Relaxed point defects in In4Sn3O12 (P-1)

Each is one defect in a periodic cell, named by the atoms that it adds and removes. Nearby atoms may have rearranged, and its site needn't be the most stable one. Unless it was free, the lattice is the bulk crystal's, which may come from another functional.

Sn in place of one O atom (In24O71Sn19, charge +5, atomic moments summing to 0.8 μB), loosely relaxed in r2SCAN:
114
Lattice="-7.1883 6.1933 -0.009 2.0948 2.4185 -12.0969 -11.3367 -6.1997 -0.0059" pbc="T T T"
O -4.863 3.325 -11.77
O -8.828 4.904 -11.66
O -11.002 3.328 -11.639
O -2.628 4.867 -11.623
O -10.014 -2.865 -11.46
O -7.732 -1.37 -11.519
In -12.869 4.217 -11.45
In -6.706 4.284 -11.478
In -0.563 4.248 -11.435
Sn -4.732 1.308 -11.084
O -6.797 1.588 -10.982
O -0.715 1.649 -11.017
O -13.064 1.681 -10.968
Sn -10.955 1.323 -10.912
Sn -5.822 7.494 -10.907
O -4.467 -0.51 -10.185
O -5.393 5.635 -10.204
O -10.622 -0.548 -10.11
In -9.825 4.444 -9.897
In -8.785 -1.797 -9.771
O -3.443 2.217 -9.793
In -3.567 4.407 -9.831
O -9.594 2.235 -9.617
O -15.8 2.181 -9.546
O -7.434 3.853 -9.476
O -6.427 -2.338 -9.353
O -1.274 3.833 -9.369
Sn -1.556 1.8 -9.151
Sn -7.634 1.873 -9.149
Sn -13.828 1.86 -9.04
O -7.988 -0.098 -8.774
O 0.383 1.326 -8.679
O -9.03 6.023 -8.656
O -11.913 1.377 -8.625
O -14.108 -0.134 -8.52
O -5.808 1.368 -8.497
In -6.464 5.363 -8.377
In -5.502 -0.755 -8.287
In -11.704 -0.789 -8.237
O -10.835 4.236 -7.976
O -4.588 4.18 -7.959
O -9.665 -1.926 -7.744
In -9.574 -3.975 -7.39
In -10.602 2.299 -7.271
O -2.375 1.965 -7.243
O -14.624 2.232 -7.066
In -4.54 2.249 -7.143
O -8.409 1.869 -7.035
Sn -8.617 -0.287 -6.879
Sn -14.783 -0.73 -6.666
Sn -2.509 -0.622 -6.736
O -7.647 4.785 -6.698
O -5.262 6.378 -6.741
O -10.548 0.221 -6.577
O -12.767 -1.44 -6.458
O -6.758 -1.214 -6.514
O -4.355 0.157 -6.514
O -11.129 -3.978 -5.714
O -11.999 2.21 -5.578
Sn -1.72 2.905 -5.633
O -9.756 3.802 -5.578
O -6.068 2.141 -5.501
Sn -13.714 3.15 -5.547
O -3.662 3.679 -5.529
Sn -7.813 3.124 -5.444
In -6.773 6.16 -5.289
O -14.12 0.295 -4.993
O -1.742 0.403 -5.04
In -11.958 0.13 -4.863
O -8.332 -0.203 -4.807
In -5.754 0.155 -4.813
Sn -9.255 -1.982 -4.264
O -6.672 4.407 -4.169
O -5.503 -1.801 -4.148
O -11.287 -1.741 -3.952
O -16.777 0.859 -3.927
O -7.615 -3.387 -3.801
O -4.283 1.217 -3.753
In -10.816 3.194 -3.829
In -4.831 3.264 -3.807
O -1.86 2.637 -3.574
In -11.098 -4.023 -3.516
O -10.619 1.055 -3.513
O -8.412 2.592 -3.539
Sn -14.967 0.569 -3.125
Sn -2.536 0.607 -3.058
Sn -8.702 0.722 -2.882
O -15.089 -1.452 -2.657
O -9.883 4.807 -2.685
O -6.679 0.319 -2.629
O -13.012 0.308 -2.502
O -8.843 -1.31 -2.446
O -0.557 0.388 -2.378
In -6.524 -1.954 -2.212
In -7.622 4.272 -2.22
In -12.817 -1.844 -2.138
O -11.946 2.962 -1.974
O -5.81 2.998 -1.915
O -11.031 -3.276 -1.636
O -15.809 0.978 -1.311
O -3.382 0.993 -1.238
O -9.572 0.939 -1.107
Sn -11.654 1.139 -1.095
Sn -5.466 1.156 -1.085
Sn -10.635 -5.123 -0.785
In -15.852 -1.848 -0.595
In -3.488 -1.839 -0.643
O -5.371 -0.895 -0.577
O -7.555 -2.49 -0.479
In -9.684 -1.881 -0.539
O -11.562 -0.884 -0.48
O -13.767 -2.409 -0.376
O -8.595 3.791 -0.444
O -6.406 5.273 -0.364

Sn in place of one In atom (In23O72Sn19, charge +1), loosely relaxed in r2SCAN:
114
Lattice="-7.1883 6.1933 -0.009 2.0948 2.4185 -12.0969 -11.3367 -6.1997 -0.0059" pbc="T T T"
O -9.98 -2.838 -11.662
O -7.803 -1.254 -11.656
O -11.003 3.298 -11.681
O -2.65 4.845 -11.655
O -8.827 4.879 -11.666
O -4.879 3.323 -11.62
In -12.899 4.209 -11.484
In -0.56 4.222 -11.474
In -6.736 4.297 -11.485
Sn -10.944 1.303 -10.975
O -6.905 1.481 -10.99
Sn -5.757 7.526 -11
Sn -4.772 1.328 -10.949
O -13.03 1.566 -10.947
O -0.652 1.605 -10.937
O -4.46 -0.551 -10.227
O -10.62 -0.541 -10.181
O -5.455 5.677 -10.191
In -8.776 -1.771 -9.859
In -9.784 4.42 -9.876
In -3.609 4.424 -9.85
O -15.768 2.219 -9.694
O -9.599 2.21 -9.688
O -3.402 2.214 -9.677
O -6.437 -2.345 -9.454
O -7.419 3.832 -9.462
O -1.261 3.86 -9.428
Sn -13.842 1.833 -9.051
Sn -7.677 1.834 -9.059
Sn -1.477 1.844 -9.042
O -14.202 -0.144 -8.596
O -8.017 -0.143 -8.601
O -11.924 1.361 -8.56
O -5.733 1.37 -8.649
O -9.033 6.048 -8.625
O 0.425 1.359 -8.528
In -11.668 -0.787 -8.271
In -5.499 -0.79 -8.291
In -6.502 5.41 -8.283
O -9.795 -1.983 -7.956
O -10.817 4.214 -7.986
O -4.642 4.214 -7.963
In -9.579 -3.93 -7.182
In -10.596 2.272 -7.193
In -4.424 2.269 -7.211
O -14.592 2.11 -7.134
O -8.415 2.091 -7.133
O -2.245 2.096 -7.126
Sn -14.828 -0.676 -6.673
Sn -8.656 -0.672 -6.676
Sn -9.67 5.535 -6.698
O -12.818 -1.337 -6.567
O -6.644 -1.331 -6.581
O -4.321 0.192 -6.572
O -7.659 4.869 -6.588
O -10.483 0.188 -6.535
O -5.316 6.381 -6.526
O -11.111 -3.968 -5.568
O -12.12 2.225 -5.572
O -5.96 2.225 -5.601
O -9.791 3.753 -5.554
O -8.774 -2.448 -5.52
O -3.617 3.742 -5.531
Sn -6.762 -3.108 -5.425
Sn -7.779 3.099 -5.446
Sn -1.61 3.078 -5.428
O -14.182 0.313 -4.97
O -8.019 0.266 -4.952
O -1.845 0.314 -4.984
In -12.005 0.14 -4.926
In -5.839 0.145 -4.941
In -6.853 6.343 -4.93
O -5.614 -1.796 -4.151
O -6.633 4.398 -4.152
O -11.789 -1.806 -4.138
In -9.926 -3.004 -3.839
In -10.932 3.199 -3.846
In -4.774 3.195 -3.836
O -4.511 1.053 -3.581
O -7.409 -3.622 -3.49
O -16.866 1.048 -3.548
O -10.69 1.046 -3.534
O -8.409 2.558 -3.525
O -2.224 2.553 -3.496
Sn -14.942 0.575 -3.057
Sn -8.767 0.588 -3.051
Sn -2.606 0.571 -3.066
O -15.179 -1.439 -2.669
O -10.005 4.755 -2.685
O -9.084 -1.424 -2.588
O -13.015 0.188 -2.396
O -6.85 0.179 -2.412
O -0.673 0.21 -2.431
In -12.834 -2.01 -2.263
In -7.655 4.188 -2.259
In -6.599 -2.011 -2.239
O -10.926 -3.229 -1.883
O -5.817 2.928 -1.924
O -11.977 2.95 -1.935
O -3.425 0.826 -1.17
O -15.766 0.877 -1.17
O -9.563 0.857 -1.155
Sn -10.658 -5.125 -1.147
Sn -11.646 1.103 -1.14
Sn -5.513 1.084 -1.105
In -15.862 -1.857 -0.633
Sn -9.689 -1.875 -0.628
In -3.514 -1.798 -0.626
O -7.672 -2.445 -0.491
O -11.495 -0.954 -0.459
O -8.62 3.773 -0.462
O -6.405 5.266 -0.478
O -13.758 -2.445 -0.45
O -5.429 -0.945 -0.441

In in place of one O atom (In25O71Sn18, charge +3), loosely relaxed in r2SCAN:
114
Lattice="-7.1883 6.1933 -0.009 2.0948 2.4185 -12.0969 -11.3367 -6.1997 -0.0059" pbc="T T T"
O -7.802 -1.363 -11.666
O -11.042 3.299 -11.662
O -4.835 3.347 -11.716
O -8.856 4.886 -11.678
O -9.995 -2.873 -11.577
O -2.616 4.843 -11.625
In -12.913 4.228 -11.472
In -6.718 4.278 -11.495
In -0.558 4.202 -11.438
Sn -4.722 1.32 -11.064
Sn -10.924 1.277 -10.983
O -6.792 1.638 -11.046
O -0.698 1.608 -10.963
Sn -5.794 7.499 -10.955
O -13.004 1.536 -10.901
O -4.451 -0.525 -10.222
O -5.452 5.644 -10.188
O -10.624 -0.555 -10.124
In -8.798 -1.825 -9.889
In -9.801 4.433 -9.885
In -3.612 4.423 -9.85
O -9.606 2.209 -9.675
O -3.441 2.212 -9.708
O -15.801 2.191 -9.59
O -7.468 3.883 -9.485
O -6.407 -2.367 -9.416
O -1.268 3.85 -9.379
Sn -7.615 1.89 -9.2
Sn -1.529 1.83 -9.073
Sn -13.841 1.835 -9.026
O -7.924 -0.11 -8.926
O -14.264 -0.119 -8.56
O 0.393 1.347 -8.622
O -9.054 6.045 -8.61
O -11.966 1.325 -8.465
O -5.778 1.358 -8.525
In -5.449 -0.779 -8.322
In -6.513 5.392 -8.314
In -11.661 -0.808 -8.236
O -10.816 4.197 -7.985
O -4.654 4.165 -7.971
O -9.641 -1.905 -7.848
In -9.604 -3.954 -7.333
O -8.372 1.894 -7.167
In -4.418 2.231 -7.181
In -10.618 2.269 -7.204
O -2.225 2.089 -7.123
O -14.674 2.22 -7.057
Sn -8.456 -0.253 -7.017
Sn -14.887 -0.754 -6.695
Sn -9.668 5.5 -6.702
O -6.713 -1.268 -6.602
O -7.672 4.759 -6.644
O -5.362 6.364 -6.624
O -12.827 -1.287 -6.525
O -4.315 0.142 -6.536
O -10.422 0.178 -6.531
O -11.032 -3.973 -5.579
O -5.965 2.184 -5.574
O -9.773 3.646 -5.604
O -12.158 2.225 -5.542
O -3.613 3.699 -5.526
Sn -6.749 -3.029 -5.437
Sn -7.766 3.048 -5.443
Sn -1.578 3.073 -5.442
In -6.852 6.243 -5.051
O -1.798 0.249 -4.996
O -14.392 0.287 -4.986
In -5.787 0.157 -4.872
O -8.009 0.282 -4.939
In -9.82 -1.075 -4.764
In -12.332 0.258 -4.804
O -5.625 -1.813 -4.159
O -11.836 -1.72 -4.158
O -6.633 4.349 -4.178
In -9.794 -3.447 -3.756
O -10.505 0.859 -3.79
In -10.857 3.147 -3.847
In -4.763 3.199 -3.821
O -7.55 -3.639 -3.582
O -4.421 1.094 -3.603
O -16.885 0.714 -3.532
O -2.08 2.517 -3.524
O -8.447 2.626 -3.485
Sn -2.548 0.567 -3.058
Sn -14.95 0.455 -3.008
Sn -8.625 0.721 -2.881
O -8.949 -1.334 -2.664
O -10.027 4.758 -2.708
O -15.066 -1.538 -2.618
O -12.961 0.244 -2.531
O -6.717 0.234 -2.47
O -0.675 0.179 -2.327
In -12.771 -2.062 -2.227
In -6.592 -2.018 -2.245
In -7.601 4.226 -2.227
O -10.88 -3.316 -1.959
O -11.958 2.867 -2.03
O -5.796 2.951 -1.915
O -15.743 0.842 -1.178
O -3.38 0.861 -1.177
O -9.621 0.955 -1.173
Sn -11.701 1.095 -1.06
Sn -5.435 1.113 -1.096
Sn -10.656 -5.158 -1.042
In -3.486 -1.821 -0.655
In -15.836 -1.875 -0.582
In -9.674 -1.87 -0.649
O -7.598 -2.482 -0.498
O -5.387 -0.957 -0.518
O -11.559 -0.939 -0.503
O -8.608 3.767 -0.454
O -13.725 -2.483 -0.418
O -6.377 5.254 -0.382

In in place of one O atom (In25O71Sn18, charge +5), loosely relaxed in r2SCAN:
114
Lattice="-7.1883 6.1933 -0.009 2.0948 2.4185 -12.0969 -11.3367 -6.1997 -0.0059" pbc="T T T"
O -4.832 3.299 -11.86
O -2.635 4.818 -11.671
O -8.804 4.864 -11.676
O -7.805 -1.371 -11.575
O -11.035 3.342 -11.603
In -6.701 4.207 -11.575
O -10.014 -2.879 -11.495
In -0.571 4.219 -11.453
In -12.916 4.238 -11.44
Sn -4.689 1.308 -11.147
O -0.707 1.557 -10.973
O -6.761 1.668 -11.004
Sn -5.808 7.468 -10.956
Sn -10.962 1.343 -10.904
O -13.076 1.648 -10.943
O -4.418 -0.486 -10.199
O -5.393 5.624 -10.197
O -10.645 -0.538 -10.087
In -3.599 4.397 -9.893
In -9.782 4.455 -9.882
In -8.839 -1.782 -9.815
O -3.456 2.206 -9.764
O -9.568 2.249 -9.607
O -15.805 2.203 -9.548
O -7.417 3.879 -9.486
O -6.436 -2.271 -9.361
O -1.303 3.85 -9.412
Sn -7.598 1.905 -9.169
Sn -1.531 1.821 -9.114
Sn -13.838 1.942 -9.041
O -7.977 -0.078 -8.868
O -11.924 1.51 -8.66
O 0.397 1.314 -8.645
O -9.008 6.045 -8.621
O -14.124 -0.086 -8.485
In -11.918 -0.631 -8.382
O -5.811 1.362 -8.416
In -5.395 -0.734 -8.3
In -6.479 5.37 -8.34
O -4.571 4.179 -7.967
O -10.789 4.26 -7.959
O -9.517 -1.997 -7.637
In -9.478 -4.095 -7.443
O -2.22 2.095 -7.185
In -4.424 2.241 -7.161
In -10.618 2.332 -7.216
O -8.333 1.9 -7.011
O -14.595 2.287 -7.039
Sn -8.424 -0.193 -6.941
O -10.471 0.242 -6.863
Sn -14.816 -0.805 -6.653
Sn -9.595 5.56 -6.707
O -7.601 4.841 -6.607
O -5.295 6.338 -6.609
O -12.694 -1.418 -6.476
O -6.597 -1.082 -6.51
O -4.201 0.213 -6.456
In -10.567 -1.584 -5.805
O -10.884 -3.718 -5.612
O -12.133 2.211 -5.616
O -9.722 3.78 -5.579
Sn -6.632 -2.924 -5.479
O -5.971 2.127 -5.478
O -3.601 3.633 -5.509
Sn -1.653 2.823 -5.384
Sn -7.726 3.131 -5.411
O -8.689 -0.827 -5.007
O -1.674 0.527 -5.026
In -6.749 6.295 -5.013
O -14.343 0.192 -4.95
In -5.623 0.142 -4.796
In -12.316 0.316 -4.587
O -5.492 -1.832 -4.151
O -6.618 4.391 -4.14
O -11.704 -1.752 -4.041
O -10.56 1.028 -3.869
In -10.804 3.155 -3.848
In -4.749 3.215 -3.775
O -7.573 -3.544 -3.739
O -16.894 0.968 -3.605
O -8.363 2.399 -3.61
In -9.84 -3.153 -3.493
O -4.372 1.089 -3.442
O -2.129 2.572 -3.42
Sn -8.817 0.425 -3.102
Sn -15.024 0.525 -3.028
Sn -2.457 0.58 -2.964
O -6.808 0.138 -2.762
O -9.888 4.733 -2.741
O -15.139 -1.464 -2.589
O -9.021 -1.518 -2.489
O -13.022 0.274 -2.479
In -6.62 -2.066 -2.277
O -0.593 0.148 -2.319
In -7.642 4.129 -2.243
In -12.808 -2.012 -2.137
O -11.957 2.876 -2.015
O -5.822 2.931 -1.933
O -11.045 -3.319 -1.782
O -9.638 0.901 -1.291
O -15.789 0.984 -1.221
Sn -5.439 1.068 -1.233
O -3.34 0.785 -1.123
Sn -10.685 -5.15 -0.953
Sn -11.692 1.115 -1.026
O -5.391 -0.959 -0.666
In -10.667 4.357 -0.687
In -15.877 -1.885 -0.553
O -7.576 -2.494 -0.466
In -9.721 -1.884 -0.501
O -8.606 3.734 -0.453
O -13.778 -2.438 -0.35
O -11.596 -0.909 -0.428
O -6.389 5.263 -0.333

In in place of one O atom (In25O71Sn18, charge +4, atomic moments summing to 0.8 μB), loosely relaxed in r2SCAN:
114
Lattice="-7.1883 6.1933 -0.009 2.0948 2.4185 -12.0969 -11.3367 -6.1997 -0.0059" pbc="T T T"
O -4.829 3.304 -11.852
O -2.634 4.82 -11.673
O -8.804 4.863 -11.675
O -7.807 -1.37 -11.577
O -11.034 3.343 -11.605
In -6.698 4.21 -11.573
O -10.014 -2.878 -11.5
In -0.57 4.219 -11.454
In -12.916 4.236 -11.439
Sn -4.691 1.307 -11.142
O -0.71 1.556 -10.976
O -6.76 1.669 -11.008
Sn -5.81 7.469 -10.957
Sn -10.959 1.341 -10.905
O -13.074 1.644 -10.947
O -4.419 -0.487 -10.194
O -5.392 5.625 -10.198
O -10.643 -0.54 -10.087
In -3.598 4.397 -9.894
In -9.784 4.454 -9.884
In -8.837 -1.783 -9.815
O -3.456 2.205 -9.763
O -15.806 2.202 -9.553
O -9.566 2.252 -9.615
O -7.413 3.882 -9.489
O -6.438 -2.275 -9.365
O -1.297 3.844 -9.414
Sn -7.597 1.909 -9.174
Sn -1.532 1.818 -9.115
Sn -13.836 1.934 -9.046
O -7.981 -0.073 -8.872
O 0.399 1.314 -8.651
O -11.917 1.507 -8.665
O -9.006 6.041 -8.625
O -14.117 -0.098 -8.502
In -11.907 -0.639 -8.375
O -5.812 1.362 -8.421
In -5.398 -0.738 -8.298
In -6.477 5.37 -8.339
O -4.573 4.178 -7.971
O -10.79 4.26 -7.961
O -9.51 -1.992 -7.634
In -9.478 -4.094 -7.444
O -2.226 2.083 -7.187
In -4.427 2.241 -7.16
In -10.624 2.334 -7.213
O -14.589 2.259 -7.052
O -8.337 1.918 -7.025
Sn -8.419 -0.173 -6.939
O -10.473 0.242 -6.848
Sn -14.811 -0.802 -6.658
Sn -9.6 5.565 -6.707
O -7.604 4.847 -6.609
O -5.293 6.335 -6.612
O -12.689 -1.415 -6.478
O -6.604 -1.093 -6.519
O -4.212 0.209 -6.457
In -10.537 -1.593 -5.784
O -10.895 -3.739 -5.622
O -12.135 2.212 -5.617
O -9.727 3.782 -5.579
Sn -6.645 -2.938 -5.48
O -5.977 2.127 -5.482
O -3.602 3.631 -5.514
Sn -1.65 2.828 -5.387
Sn -7.729 3.139 -5.411
O -8.668 -0.753 -4.989
O -1.685 0.52 -5.022
In -6.75 6.305 -5.015
O -14.343 0.192 -4.948
In -5.643 0.14 -4.798
In -12.311 0.309 -4.597
O -5.502 -1.833 -4.15
O -6.614 4.396 -4.145
O -11.71 -1.754 -4.042
O -10.581 1.04 -3.829
In -10.817 3.163 -3.849
In -4.747 3.214 -3.778
O -7.566 -3.557 -3.715
O -16.895 0.956 -3.589
O -8.363 2.41 -3.606
In -9.826 -3.159 -3.496
O -4.38 1.086 -3.448
O -2.137 2.571 -3.42
Sn -8.815 0.436 -3.103
Sn -15.018 0.522 -3.022
Sn -2.464 0.58 -2.968
O -6.803 0.148 -2.743
O -9.895 4.734 -2.739
O -15.135 -1.469 -2.589
O -9.012 -1.513 -2.489
O -13.017 0.27 -2.475
In -6.622 -2.062 -2.272
O -0.6 0.147 -2.318
In -7.643 4.132 -2.246
In -12.805 -2.014 -2.141
O -11.96 2.885 -2.006
O -5.821 2.935 -1.934
O -11.038 -3.32 -1.787
O -9.63 0.902 -1.283
O -15.786 0.966 -1.208
Sn -5.443 1.068 -1.236
O -3.344 0.787 -1.125
Sn -10.683 -5.153 -0.959
Sn -11.687 1.115 -1.033
O -5.393 -0.959 -0.655
In -10.67 4.354 -0.689
In -15.875 -1.884 -0.559
O -7.576 -2.497 -0.46
In -9.72 -1.883 -0.505
O -8.606 3.735 -0.455
O -13.775 -2.44 -0.352
O -11.593 -0.91 -0.426
O -6.39 5.259 -0.334

In in place of one Sn atom (In25O72Sn17, charge -1), relaxed in r2SCAN:
114
Lattice="-7.1883 6.1933 -0.009 2.0948 2.4185 -12.0969 -11.3367 -6.1997 -0.0059" pbc="T T T"
O -10.022 -2.866 -11.664
O -7.817 -1.343 -11.667
O -11.036 3.334 -11.66
O -4.838 3.35 -11.611
O -8.826 4.853 -11.647
O -2.647 4.873 -11.65
In -12.922 4.234 -11.489
In -6.742 4.229 -11.468
In -0.563 4.253 -11.473
Sn -10.945 1.319 -10.989
Sn -4.756 1.321 -10.966
O -13.035 1.559 -10.967
O -6.836 1.607 -10.968
Sn -5.767 7.509 -10.996
O -0.663 1.56 -10.923
O -10.629 -0.529 -10.205
O -4.452 -0.534 -10.172
O -5.465 5.665 -10.178
In -8.781 -1.773 -9.86
In -9.796 4.415 -9.858
In -3.61 4.422 -9.858
O -15.76 2.202 -9.717
O -9.585 2.214 -9.712
O -3.401 2.211 -9.669
O -6.405 -2.367 -9.448
O -7.438 3.849 -9.429
O -1.264 3.857 -9.437
Sn -13.84 1.831 -9.067
Sn -7.661 1.826 -9.071
Sn -1.473 1.843 -9.034
O -7.92 -0.164 -8.706
O -14.192 -0.149 -8.614
O -11.917 1.368 -8.61
O -5.728 1.394 -8.576
O -9.033 6.047 -8.6
O 0.428 1.358 -8.516
In -11.649 -0.786 -8.27
In -5.534 -0.776 -8.283
In -6.51 5.408 -8.267
O -9.838 -2.004 -8.017
O -10.817 4.198 -7.967
O -4.633 4.222 -7.963
In -9.576 -3.899 -7.165
O -8.434 2.079 -7.159
In -10.621 2.252 -7.188
In -4.401 2.274 -7.198
O -14.58 2.084 -7.145
O -2.233 2.114 -7.125
Sn -14.825 -0.662 -6.686
In -8.65 -0.609 -6.692
Sn -9.661 5.489 -6.684
O -12.836 -1.348 -6.59
O -4.283 0.195 -6.556
O -7.657 4.824 -6.57
O -6.578 -1.329 -6.537
O -10.565 0.207 -6.548
O -5.32 6.385 -6.532
O -11.13 -3.983 -5.563
O -5.929 2.242 -5.602
O -12.144 2.253 -5.555
O -8.772 -2.504 -5.523
O -9.79 3.71 -5.537
O -3.616 3.752 -5.532
Sn -6.778 -3.083 -5.428
Sn -7.793 3.004 -5.42
Sn -1.606 3.098 -5.429
In -5.823 0.139 -4.957
O -14.179 0.298 -4.981
O -1.844 0.277 -4.973
In -12.005 0.155 -4.935
O -7.967 0.45 -4.939
In -6.856 6.32 -4.93
O -11.794 -1.795 -4.153
O -5.614 -1.778 -4.102
O -6.639 4.375 -4.147
In -9.922 -3.004 -3.841
In -10.945 3.196 -3.825
In -4.773 3.196 -3.841
O -16.852 1.037 -3.58
O -10.679 1.048 -3.556
O -4.507 1.055 -3.582
O -7.366 -3.646 -3.483
O -8.445 2.592 -3.461
O -2.225 2.553 -3.509
Sn -14.939 0.574 -3.071
Sn -2.602 0.576 -3.061
Sn -8.756 0.586 -3.049
O -15.171 -1.442 -2.69
O -8.99 -1.434 -2.678
O -10.027 4.769 -2.662
O -13.014 0.192 -2.427
O -6.85 0.204 -2.35
O -0.667 0.206 -2.429
In -12.809 -2.01 -2.255
In -6.635 -2.002 -2.229
In -7.65 4.196 -2.243
O -10.964 -3.253 -1.938
O -11.979 2.939 -1.913
O -5.801 2.94 -1.923
O -15.764 0.84 -1.186
O -9.586 0.852 -1.168
O -3.414 0.867 -1.173
Sn -10.663 -5.101 -1.124
Sn -11.671 1.086 -1.122
Sn -5.497 1.099 -1.091
In -15.864 -1.833 -0.651
In -9.684 -1.83 -0.634
In -3.514 -1.84 -0.613
O -13.781 -2.45 -0.47
O -11.575 -0.931 -0.467
O -8.618 3.741 -0.45
O -6.419 5.268 -0.481
O -7.604 -2.451 -0.442
O -5.391 -0.926 -0.426
